Relaxed structures from a DFT study of SiMe4 adsorbed on Si(100)-(2×1), with one Cl on each dimer atom

They can include metastable forms and reference structures, such as a clean host or a free molecule. Learned potentials proposed many of the starting structures, and made any amorphous part.

A slab (C4Cl8H28Si57), relaxed in r2SCAN+rVV10 with the first 32 atoms held:
97
Lattice="10.8715 0 0 0 10.8715 0 0 0 32" pbc="T T F"
H 0.805 0.805 5.004
H 6.24 0.804 5
H 1.913 1.913 5.004
H 7.35 1.914 5
H 3.523 3.523 5.004
H 8.958 3.522 5
H 4.63 4.63 5.004
H 10.068 4.632 5
H 0.804 6.24 5
H 6.241 6.241 5.004
H 7.348 7.348 5.004
H 1.914 7.35 5
H 3.522 8.958 5
H 8.959 8.959 5.004
H 4.632 10.068 5
H 10.066 10.066 5.004
Si 0 0 5.927
Si 5.436 0 5.927
Si 2.718 2.718 5.927
Si 8.154 2.718 5.927
Si 0 5.436 5.927
Si 5.436 5.436 5.927
Si 2.718 8.154 5.927
Si 8.154 8.154 5.927
Si 4.077 1.359 7.286
Si 9.513 1.359 7.286
Si 1.359 4.077 7.286
Si 6.795 4.077 7.286
Si 4.077 6.795 7.286
Si 9.513 6.795 7.286
Si 1.359 9.513 7.286
Si 6.795 9.513 7.286
Si 8.132 0.022 8.642
Si 5.458 2.696 8.642
Si 10.85 2.74 8.643
Si 8.176 5.414 8.643
Si 2.696 5.458 8.642
Si 0.022 8.132 8.642
Si 5.415 8.175 8.643
Si 2.739 10.851 8.643
Si 1.358 1.36 9.924
Si 4.077 4.077 9.921
Si 6.796 6.794 9.924
Si 9.513 9.513 9.921
Si 6.795 1.36 10.076
Si 9.513 4.077 10.079
Si 1.359 6.795 10.076
Si 4.077 9.513 10.077
Si 10.869 0 11.244
Si 2.718 2.72 11.244
Si 5.437 5.432 11.244
Si 8.157 8.153 11.244
Si 5.436 0.002 11.472
Si 8.153 2.717 11.476
Si 0.001 5.437 11.475
Si 2.717 8.154 11.472
Si 9.576 1.292 12.727
Si 4.012 1.427 12.723
Si 1.426 4.013 12.727
Si 6.728 4.14 12.728
Si 4.14 6.726 12.72
Si 9.45 6.861 12.728
Si 6.863 9.449 12.72
Si 1.292 9.578 12.722
Si 2.213 0.504 13.931
Si 0.503 2.215 13.936
Si 4.932 3.219 13.944
Si 3.224 4.933 13.943
Si 7.651 5.939 13.936
Si 5.941 7.648 13.921
Si 10.371 8.658 13.944
Si 8.656 10.366 13.943
Cl 2.711 0.007 15.864
Cl 0.009 2.709 15.873
Cl 5.42 2.707 15.877
Cl 2.732 5.444 15.877
Cl 8.134 5.456 15.879
Cl 5.443 8.145 15.857
Cl 0.012 8.169 15.877
Cl 8.146 10.857 15.877
H 3.076 8.266 17.607
H 5.33 10.524 17.595
H 4.268 0.704 18.529
H 2.027 9.331 18.541
C 2.829 8.592 18.62
C 5.009 10.776 18.608
H 5.981 7.622 18.695
H 5.876 0.311 19.137
H 2.427 7.728 19.155
Si 4.317 9.291 19.522
C 5.639 7.971 19.671
H 5.264 7.102 20.218
H 6.511 8.349 20.21
C 3.788 9.829 21.236
H 3.016 10.6 21.188
H 3.381 8.991 21.807
H 4.628 10.237 21.802

A slab (C4Cl8H28Si57), relaxed in r2SCAN+rVV10 with the first 32 atoms held:
97
Lattice="10.8715 0 0 0 10.8715 0 0 0 32" pbc="T T F"
H 0.805 0.805 5.004
H 6.24 0.804 5
H 1.913 1.913 5.004
H 7.35 1.914 5
H 3.523 3.523 5.004
H 8.958 3.522 5
H 4.63 4.63 5.004
H 10.068 4.632 5
H 0.804 6.24 5
H 6.241 6.241 5.004
H 7.348 7.348 5.004
H 1.914 7.35 5
H 3.522 8.958 5
H 8.959 8.959 5.004
H 4.632 10.068 5
H 10.066 10.066 5.004
Si 0 0 5.927
Si 5.436 0 5.927
Si 2.718 2.718 5.927
Si 8.154 2.718 5.927
Si 0 5.436 5.927
Si 5.436 5.436 5.927
Si 2.718 8.154 5.927
Si 8.154 8.154 5.927
Si 4.077 1.359 7.286
Si 9.513 1.359 7.286
Si 1.359 4.077 7.286
Si 6.795 4.077 7.286
Si 4.077 6.795 7.286
Si 9.513 6.795 7.286
Si 1.359 9.513 7.286
Si 6.795 9.513 7.286
Si 8.132 0.022 8.644
Si 5.457 2.696 8.642
Si 10.85 2.74 8.643
Si 8.175 5.415 8.643
Si 2.697 5.458 8.644
Si 0.022 8.132 8.642
Si 5.414 8.176 8.644
Si 2.74 10.85 8.643
Si 1.36 1.358 9.923
Si 4.079 4.077 9.923
Si 6.795 6.795 9.924
Si 9.513 9.511 9.922
Si 6.793 1.359 10.078
Si 9.512 4.078 10.077
Si 1.359 6.797 10.077
Si 4.077 9.514 10.078
Si 2.72 2.717 11.244
Si 5.438 5.435 11.246
Si 8.153 8.154 11.246
Si 0.002 10.868 11.243
Si 5.435 0.001 11.477
Si 8.151 2.72 11.473
Si 10.87 5.439 11.472
Si 2.718 8.156 11.475
Si 9.575 1.291 12.717
Si 4.011 1.426 12.73
Si 1.425 4.015 12.717
Si 6.73 4.143 12.732
Si 4.144 6.731 12.723
Si 9.447 6.862 12.728
Si 6.861 9.448 12.728
Si 1.294 9.579 12.731
Si 2.21 0.509 13.942
Si 0.499 2.218 13.921
Si 4.93 3.224 13.944
Si 3.221 4.936 13.933
Si 7.652 5.94 13.944
Si 5.939 7.651 13.941
Si 10.368 8.657 13.944
Si 8.659 10.37 13.941
Cl 10.848 2.725 15.849
Cl 2.688 0.034 15.888
Cl 8.163 0.004 15.875
Cl 5.408 2.739 15.887
Cl 2.713 5.435 15.863
Cl 8.151 5.448 15.881
Cl 10.858 8.149 15.877
Cl 5.436 8.151 15.874
H 0.076 5.261 17.463
H 2.172 2.904 17.862
C 0.285 5.56 18.492
H 1.075 6.315 18.461
H 10.009 2.472 18.618
H 3.162 3.995 18.83
C 2.328 3.289 18.872
H 10.257 6.043 18.885
H 2.638 2.451 19.502
C 10.252 2.857 19.611
Si 0.783 4.1 19.558
H 9.345 3.308 20.021
H 10.509 2.001 20.24
C 1.129 4.707 21.296
H 1.942 5.436 21.306
H 0.25 5.187 21.731
H 1.416 3.883 21.954

A slab (C4Cl8H28Si57), relaxed in r2SCAN+rVV10 with the first 32 atoms held:
97
Lattice="10.8715 0 0 0 10.8715 0 0 0 32" pbc="T T F"
H 0.805 0.805 5.004
H 6.24 0.804 5
H 1.913 1.913 5.004
H 7.35 1.914 5
H 3.523 3.523 5.004
H 8.958 3.522 5
H 4.63 4.63 5.004
H 10.068 4.632 5
H 0.804 6.24 5
H 6.241 6.241 5.004
H 7.348 7.348 5.004
H 1.914 7.35 5
H 3.522 8.958 5
H 8.959 8.959 5.004
H 4.632 10.068 5
H 10.066 10.066 5.004
Si 0 0 5.927
Si 5.436 0 5.927
Si 2.718 2.718 5.927
Si 8.154 2.718 5.927
Si 0 5.436 5.927
Si 5.436 5.436 5.927
Si 2.718 8.154 5.927
Si 8.154 8.154 5.927
Si 4.077 1.359 7.286
Si 9.513 1.359 7.286
Si 1.359 4.077 7.286
Si 6.795 4.077 7.286
Si 4.077 6.795 7.286
Si 9.513 6.795 7.286
Si 1.359 9.513 7.286
Si 6.795 9.513 7.286
Si 8.133 0.022 8.644
Si 5.458 2.696 8.643
Si 10.851 2.739 8.643
Si 8.176 5.414 8.642
Si 2.697 5.457 8.643
Si 0.022 8.132 8.642
Si 5.415 8.175 8.643
Si 2.74 10.85 8.643
Si 1.36 1.357 9.923
Si 4.079 4.076 9.923
Si 6.797 6.794 9.922
Si 9.513 9.511 9.923
Si 6.794 1.358 10.078
Si 9.512 4.076 10.077
Si 1.359 6.795 10.077
Si 4.078 9.513 10.078
Si 2.721 2.715 11.244
Si 5.441 5.434 11.244
Si 8.155 8.153 11.246
Si 0.002 10.867 11.245
Si 5.436 -0.001 11.477
Si 8.153 2.717 11.475
Si 10.87 5.437 11.472
Si 2.718 8.155 11.474
Si 9.577 1.29 12.72
Si 4.011 1.423 12.73
Si 1.423 4.01 12.718
Si 6.731 4.142 12.731
Si 4.147 6.73 12.719
Si 9.447 6.86 12.727
Si 6.861 9.445 12.728
Si 1.294 9.576 12.73
Si 2.212 0.505 13.943
Si 0.5 2.214 13.929
Si 4.931 3.223 13.941
Si 3.221 4.934 13.924
Si 7.654 5.937 13.946
Si 5.94 7.647 13.942
Si 10.37 8.654 13.944
Si 8.659 10.367 13.94
Cl 2.697 0.025 15.885
Cl 5.409 2.742 15.886
Cl 10.864 2.722 15.857
Cl 2.72 5.45 15.855
Cl 8.164 5.447 15.879
Cl 5.435 8.144 15.875
Cl 10.863 8.151 15.879
Cl 8.159 10.87 15.874
H 0.27 5.274 17.562
H 2.576 3.082 17.74
H 10.081 4.225 18.502
C 10.861 4.988 18.578
H 1.492 2.042 18.659
C 2.214 2.857 18.745
H 3.121 6.018 18.714
H 10.415 5.863 19.058
H 3.062 2.487 19.327
Si 1.458 4.364 19.565
C 2.747 5.717 19.695
H 2.338 6.607 20.18
H 3.605 5.385 20.285
H 0.13 3.102 21.247
C 0.877 3.898 21.284
H 0.425 4.751 21.796
H 1.706 3.544 21.901

A slab (C4Cl8H28Si57), relaxed in r2SCAN+rVV10 with the first 32 atoms held:
97
Lattice="10.8715 0 0 0 10.8715 0 0 0 32" pbc="T T F"
H 0.805 0.805 5.004
H 6.24 0.804 5
H 1.913 1.913 5.004
H 7.35 1.914 5
H 3.523 3.523 5.004
H 8.958 3.522 5
H 4.63 4.63 5.004
H 10.068 4.632 5
H 0.804 6.24 5
H 6.241 6.241 5.004
H 7.348 7.348 5.004
H 1.914 7.35 5
H 3.522 8.958 5
H 8.959 8.959 5.004
H 4.632 10.068 5
H 10.066 10.066 5.004
Si 0 0 5.927
Si 5.436 0 5.927
Si 2.718 2.718 5.927
Si 8.154 2.718 5.927
Si 0 5.436 5.927
Si 5.436 5.436 5.927
Si 2.718 8.154 5.927
Si 8.154 8.154 5.927
Si 4.077 1.359 7.286
Si 9.513 1.359 7.286
Si 1.359 4.077 7.286
Si 6.795 4.077 7.286
Si 4.077 6.795 7.286
Si 9.513 6.795 7.286
Si 1.359 9.513 7.286
Si 6.795 9.513 7.286
Si 8.132 0.022 8.643
Si 5.458 2.696 8.641
Si 10.851 2.74 8.643
Si 8.175 5.414 8.642
Si 2.696 5.458 8.643
Si 0.022 8.132 8.642
Si 5.415 8.176 8.643
Si 2.74 10.849 8.642
Si 1.361 1.358 9.922
Si 4.079 4.077 9.921
Si 6.795 6.794 9.923
Si 9.513 9.511 9.922
Si 6.793 1.359 10.076
Si 9.513 4.078 10.076
Si 1.359 6.797 10.077
Si 4.076 9.512 10.078
Si 2.724 2.716 11.243
Si 5.437 5.435 11.245
Si 8.156 8.151 11.245
Si 0.002 10.869 11.242
Si 5.435 0.001 11.474
Si 8.151 2.72 11.47
Si 0 5.439 11.473
Si 2.718 8.154 11.476
Si 9.575 1.293 12.715
Si 4.013 1.424 12.731
Si 1.429 4.015 12.716
Si 6.729 4.142 12.727
Si 4.143 6.728 12.727
Si 9.449 6.86 12.73
Si 6.859 9.445 12.72
Si 1.293 9.578 12.728
Si 2.21 0.507 13.939
Si 0.501 2.219 13.918
Si 4.936 3.221 13.945
Si 3.222 4.93 13.941
Si 7.651 5.938 13.943
Si 5.941 7.65 13.938
Si 10.365 8.661 13.942
Si 8.654 10.369 13.929
Cl 0 2.74 15.848
Cl 2.684 0.027 15.884
Cl 8.149 0.006 15.857
Cl 5.445 2.73 15.878
Cl 2.714 5.426 15.873
Cl 8.143 5.44 15.88
Cl 5.441 8.152 15.871
Cl 10.85 8.186 15.885
H 8.38 2.609 17.531
H 10.722 0.468 17.772
H 7.342 1.562 18.497
C 8.103 2.345 18.555
H 0.326 3.464 18.659
H 9.664 10.308 18.732
C 10.37 0.269 18.787
H 7.636 3.223 19.008
H 0.358 10.806 19.375
Si 9.584 1.784 19.561
C 10.837 3.175 19.649
H 10.403 4.064 20.114
H 0.836 2.885 20.242
H 8.277 0.553 21.283
C 9.011 1.363 21.294
H 8.544 2.225 21.776
H 9.845 1.044 21.924
